Crystal record: KRb3BrCl3F4 (Amm2)

This crystal was modelled from RbClF (I4/mmm; itself a constructed crystal) by replacing 25% of the Rb by K in an ordered pattern, then replacing 25% of the Cl by Br in an ordered pattern.

Our DFT code relaxed the cell in r2SCAN, with our DFT code's soft PAW datasets, plane waves to 500 eV, Gaussian smearing of 0.02 eV. That geometry also served for the hybrid HSE06 (VASP). A copy was also relaxed with PBEsol (our DFT code).

Computing times, on virtual CPUs of a shared AMD EPYC server
Method | k-points | One run
r2SCAN (our DFT code) | 5×5×5 | 1.9 min on 1 CPU
PBEsol (our DFT code) | 5×5×5 | 80 s on 1 CPU
HSE06 (VASP) | 3×3×3 | not given
One run is the wall time to compute the 12-atom cell from scratch, at fixed geometry with those k-points, plus any analysis of its bands, orbitals and charges, which differs between methods.

The formation energy's elemental references include the Br2 molecule.

Orthorhombic, Amm2 (No. 38), with a = 5.583 Å, b = 5.589 Å, c = 18.951 Å
F 2a (0, 0, 0.3146), 2b (1/2, 0, 0.8157), 2b (1/2, 0, 0.1828), 2a (0, 0, 0.6899)
Br 2a (0, 0, 0.4406)
Cl 2b (1/2, 0, 0.9445), 2b (1/2, 0, 0.0547), 2a (0, 0, 0.5585)
K 2a (0, 0, 0.1727)
Rb 2b (1/2, 0, 0.6677), 2b (1/2, 0, 0.3274), 2a (0, 0, 0.8310)

Property | Method and value
Band gap (eV) | r2SCAN gives 3.10, HSE06 gives 4.27, PBEsol gives 2.74
Formation energy (eV/atom) | r2SCAN gives −2.006, PBEsol gives −1.874
Volume per atom (Å³) | r2SCAN gives 24.64, PBEsol gives 24.23
Mean static permittivity | r2SCAN gives 8.0, PBEsol gives 9.0
Bulk modulus (GPa) | PBEsol gives 22

In r2SCAN the gap is indirect; the valence edge is mainly Cl p and Br p; the conduction edge is mainly Cl p and Br p. The machine-learned potential SevenNet-l3i5 disagrees on the volume per atom, giving 26.52 Å³.

At 0 K, r2SCAN finds no imaginary vibration at the zone centre.